Crystal record: Co3AgPt2Sb6 (R-3)

This crystal was modelled from CoPdSb2 (P-3m1; itself a constructed crystal) by replacing 33.3% of the Pd by Ag in an ordered pattern, then replacing Pd by Pt.

Structure relaxed by r2SCAN in our DFT code. Also run on that structure: the hybrid HSE06 (our DFT code). Relaxed separately: PBEsol (our DFT code) and the machine-learned potential PET-OMat-S.

Computing times, on virtual CPUs of a shared AMD EPYC server
Method | k-points | One run
r2SCAN (our DFT code) | 5×5×5 | 78 s on 1 CPU
r2SCAN (VASP) | 5×5×5 | not given
PBEsol (our DFT code) | 5×5×5 | 44 s on 1 CPU
OFR2 (VASP) | 5×5×5 | not given
r2SCAN+rVV10 (our DFT code) | 5×5×5 | 51 s on 1 CPU
HSE06 (our DFT code) | 5×5×5 | 2.4 min on 8 CPUs
PET-OMat-S | n/a | 1.1 s on 1 CPU
PBEsol+DMFT (w2dynamics) | 6×6×6 | not given
One run is the wall time to compute the 12-atom cell from scratch, at fixed geometry with those k-points, plus any analysis of its bands, orbitals and charges, which differs between methods. DMFT's k-points and times are for primitive cells, which can have fewer atoms, and one run covers its bands and all the iterations of its loop.

The properties listed below are for a state with no moment on Co. HSE06 tends to make a metal's bands too wide and its moments too large, so a GGA is often nearer to measurement. The density of states is a broadened average over interpolated bands, and can be 20% or more from the value at the Fermi level itself.

{"space_group": "R-3 (No. 148, hexagonal axes)", "abc_angstrom": [6.979, 6.979, 16.104], "angles": [90, 90, 120], "sites": [["Co", "6c", 0, 0, 0.1629], ["Co", "3b", 0, 0, 0.5], ["Ag", "3a", 0, 0, 0], ["Pt", "6c", 0, 0, 0.3336], ["Sb", "18f", 0.0081, 0.3309, 0.2375]]}

At 0 K, PET-OMat-S finds no imaginary vibration at the zone centre.

Method | Formation energy (eV/atom) | Volume per atom (Å³) | Bulk modulus (GPa) | Density of states within 0.4 eV of E_F (states/eV per atom)
r2SCAN | −0.138 | 18.87 | n/a | 0.55
HSE06 | n/a | n/a | n/a | 0.42
PBEsol | −0.220 | 18.51 | n/a | 0.60
PET-OMat-S | −0.198 | 19.30 | 111 | n/a

It has no band gap in r2SCAN. It has none in HSE06 either. Dynamical mean-field theory (PBEsol+DMFT in w2dynamics; U = 7.3 eV and J = 0.88 eV on Co d; a static U of 2 eV on Sb p) describes the paramagnet at 600 K. Such results depend on U and J, and some true Mott insulators stay metals. The paramagnet is a Fermi liquid. It has a mass enhancement of 1.2 and no large unscreened d moment.